Relaxed crystal structures

CoSb2O3Br2 (P-1), relaxed in r2SCAN+rVV10:
{"group": "P-1", "cell": {"a": 5.25, "b": 7.994, "c": 7.851, "alpha": 88.86, "beta": 80.83, "gamma": 82.81}, "sites": [["Co", "2i", 0.0255, 0.2873, 0.4833], ["Sb", "2i", 0.3975, 0.9738, 0.7001], ["Sb", "2i", 0.425, 0.5271, 0.7083], ["O", "2i", 0.2655, 0.4691, 0.4854], ["O", "2i", 0.2742, 0.7586, 0.6374], ["O", "2i", 0.2845, 0.0842, 0.4828], ["Br", "2i", 0.152, 0.7782, 0.2093], ["Br", "2i", 0.2512, 0.2943, 0.13]]}

BaSbO3 (Fm-3m), relaxed in r2SCAN+rVV10:
{"group": "Fm-3m", "cell": {"a": 8.458}, "sites": [["Ba", "8c", 0.25, 0.25, 0.25], ["Sb", "4a", 0, 0, 0], ["Sb", "4b", 0.5, 0.5, 0.5], ["O", "24e", 0.2632, 0, 0]]}

Ba2TaSbO6 (Fm-3m), relaxed in r2SCAN+rVV10:
{"group": "Fm-3m", "cell": {"a": 8.489}, "sites": [["Ba", "8c", 0.25, 0.25, 0.25], ["Sb", "4a", 0, 0, 0], ["Ta", "4b", 0.5, 0.5, 0.5], ["O", "24e", 0.2662, 0, 0]]}

GeSbAsO6 (P312), relaxed in r2SCAN+rVV10:
{"group": "P312", "cell": {"a": 4.92, "c": 4.885}, "sites": [["Sb", "1a", 0, 0, 0], ["Ge", "1d", "1/3", "2/3", 0.5], ["As", "1f", "2/3", "1/3", 0.5], ["O", "6l", 0.3777, 0.0076, 0.2888]]}

Sb(SO4)F (P-1), relaxed in r2SCAN+rVV10:
{"group": "P-1", "cell": {"a": 6.59, "b": 6.625, "c": 4.635, "alpha": 104.06, "beta": 100.97, "gamma": 86.01}, "sites": [["Sb", "2i", 0.2559, 0.2877, 0.2612], ["S", "2i", 0.274, 0.7666, -0.0023], ["F", "2i", 0.183, 0.2371, 0.8279], ["O", "2i", 0.3521, 0.6175, 0.1806], ["O", "2i", 0.9124, 0.3113, 0.2273], ["O", "2i", 0.2197, 0.9658, 0.2065], ["O", "2i", 0.571, 0.192, 0.1712]]}

Sb(SO4)Cl (P-1), relaxed in r2SCAN+rVV10:
{"group": "P-1", "cell": {"a": 6.736, "b": 6.878, "c": 5.509, "alpha": 108.95, "beta": 112.1, "gamma": 78.6}, "sites": [["Sb", "2i", 0.283, 0.3078, 0.2054], ["S", "2i", 0.2906, 0.788, 0.0128], ["Cl", "2i", 0.1303, 0.2489, 0.7296], ["O", "2i", 0.3687, 0.6496, 0.1863], ["O", "2i", 0.9391, 0.2078, 0.1373], ["O", "2i", 0.3536, 0.9989, 0.1971], ["O", "2i", 0.6014, 0.2678, 0.1984]]}

Sb(SO4)F (Cc), relaxed in r2SCAN:
{"group": "Cc", "cell": {"a": 7.101, "b": 7.826, "c": 9.221, "beta": 120.47}, "sites": [["Sb", "4a", 0.01, 0.5223, 0.03], ["S", "4a", 0.0099, 0.1863, 0.2486], ["F", "4a", 0.051, 0.6131, 0.3766], ["O", "4a", 0.1761, 0.0959, 0.4006], ["O", "4a", 0.864, 0.0603, 0.12], ["O", "4a", 0.1227, 0.2881, 0.1785], ["O", "4a", 0.8782, 0.2977, 0.2918]]}

Sb(SO4)Cl (P21/m), relaxed in r2SCAN:
{"group": "P2_1/m", "cell": {"a": 5.578, "b": 6.837, "c": 6.961, "beta": 114.04}, "sites": [["Sb", "2e", 0.1455, 0.25, 0.216], ["Cl", "2e", 0.41, 0.25, 0.0279], ["S", "2e", 0.7351, 0.25, 0.6338], ["O", "4f", 0.7966, 0.0779, 0.7767], ["O", "2e", 0.866, 0.25, 0.4947], ["O", "2e", 0.4368, 0.25, 0.5138]]}

SbPSO7 (P1), relaxed in r2SCAN:
{"group": "P1", "cell": {"a": 4.945, "b": 5.214, "c": 7.332, "alpha": 111.75, "beta": 92.65, "gamma": 120.94}, "sites": [["Sb", "1a", 0, 0, 0], ["P", "1a", 0.4179, 0.852, 0.2512], ["S", "1a", 0.5526, 0.1268, 0.6894], ["O", "1a", 0.3136, 0.5028, 0.2133], ["O", "1a", 0.6351, -0.018, 0.1205], ["O", "1a", 0.1338, 0.8879, 0.228], ["O", "1a", 0.66, 0.1065, 0.4808], ["O", "1a", 0.5045, 0.3966, 0.7562], ["O", "1a", 0.2662, 0.8002, 0.6388], ["O", "1a", 0.8532, 0.2334, 0.829]]}

SbPSO7 (P1), relaxed in r2SCAN+rVV10:
{"group": "P1", "cell": {"a": 4.825, "b": 5.135, "c": 7.296, "alpha": 111.15, "beta": 93.38, "gamma": 120.57}, "sites": [["Sb", "1a", 0, 0, 0], ["P", "1a", 0.4174, 0.8516, 0.2539], ["S", "1a", 0.5483, 0.1337, 0.6883], ["O", "1a", 0.3231, 0.5023, 0.2171], ["O", "1a", 0.6274, 0.985, 0.1191], ["O", "1a", 0.1206, 0.8811, 0.2326], ["O", "1a", 0.6691, 0.1102, 0.4831], ["O", "1a", 0.491, 0.4008, 0.7447], ["O", "1a", 0.2591, 0.8023, 0.6373], ["O", "1a", 0.8536, 0.2505, 0.8381]]}

SbPSO7 (P1), relaxed in r2SCAN:
{"group": "P1", "cell": {"a": 4.986, "b": 5.121, "c": 7.177, "alpha": 85.48, "beta": 63.82, "gamma": 95.32}, "sites": [["Sb", "1a", 0.5, 0.846, 0.846], ["P", "1a", 0.0209, 0.2792, 0.8892], ["S", "1a", 0.8811, 0.9324, 0.2583], ["O", "1a", -0.0644, 0.225, 0.1378], ["O", "1a", 0.1452, 0.5675, 0.8259], ["O", "1a", 0.8012, 0.9809, 0.4704], ["O", "1a", 0.2521, 0.0937, 0.7811], ["O", "1a", 0.6673, 0.7691, 0.221], ["O", "1a", 0.7336, 0.2152, 0.8678], ["O", "1a", 0.188, 0.8501, 0.1647]]}

Sb(SO4)F (P-1), relaxed in r2SCAN+rVV10:
{"group": "P-1", "cell": {"a": 6.632, "b": 6.672, "c": 4.568, "alpha": 101.89, "beta": 95.31, "gamma": 87.43}, "sites": [["Sb", "2i", 0.2547, 0.2472, 0.1012], ["S", "2i", 0.2318, 0.7279, 0.0109], ["F", "2i", 0.3024, 0.2935, 0.5292], ["O", "2i", 0.3087, 0.5631, 0.175], ["O", "2i", 0.9454, 0.3527, 0.2019], ["O", "2i", 0.1692, 0.9082, 0.228], ["O", "2i", 0.6076, 0.2235, 0.1634]]}

Sb(SO4)Cl (P-1), relaxed in r2SCAN+rVV10:
{"group": "P-1", "cell": {"a": 6.714, "b": 6.594, "c": 5.626, "alpha": 94.16, "beta": 95.03, "gamma": 85.39}, "sites": [["Sb", "2i", 0.2527, 0.2363, 0.1182], ["S", "2i", 0.2209, 0.7293, 0.0068], ["Cl", "2i", 0.3161, 0.2458, 0.5326], ["O", "2i", 0.3072, 0.5519, 0.1442], ["O", "2i", 0.949, 0.3455, 0.1638], ["O", "2i", 0.141, 0.8907, 0.1734], ["O", "2i", 0.6269, 0.201, 0.1313]]}

Sb(SO4)Cl (Cc), relaxed in r2SCAN:
{"group": "Cc", "cell": {"a": 7.054, "b": 7.724, "c": 10.643, "beta": 122.54}, "sites": [["Sb", "4a", 0.01, 0.4788, 0.03], ["S", "4a", -0.0091, 0.2072, 0.2503], ["Cl", "4a", 0.1325, 0.6697, 0.3951], ["O", "4a", 0.1809, 0.1773, 0.4053], ["O", "4a", 0.8769, 0.0397, 0.1854], ["O", "4a", 0.0965, 0.2637, 0.1634], ["O", "4a", 0.8409, 0.34, 0.2428]]}

Sb(SO4)F (P21/m), relaxed in r2SCAN+rVV10:
{"group": "P2_1/m", "cell": {"a": 5.155, "b": 6.755, "c": 6.902, "beta": 116.16}, "sites": [["Sb", "2e", 0.0932, 0.25, 0.1988], ["F", "2e", 0.3722, 0.25, 0.0873], ["S", "2e", 0.7383, 0.25, 0.6401], ["O", "4f", 0.8135, 0.0765, 0.7893], ["O", "2e", 0.8798, 0.25, 0.5026], ["O", "2e", 0.4139, 0.25, 0.5148]]}
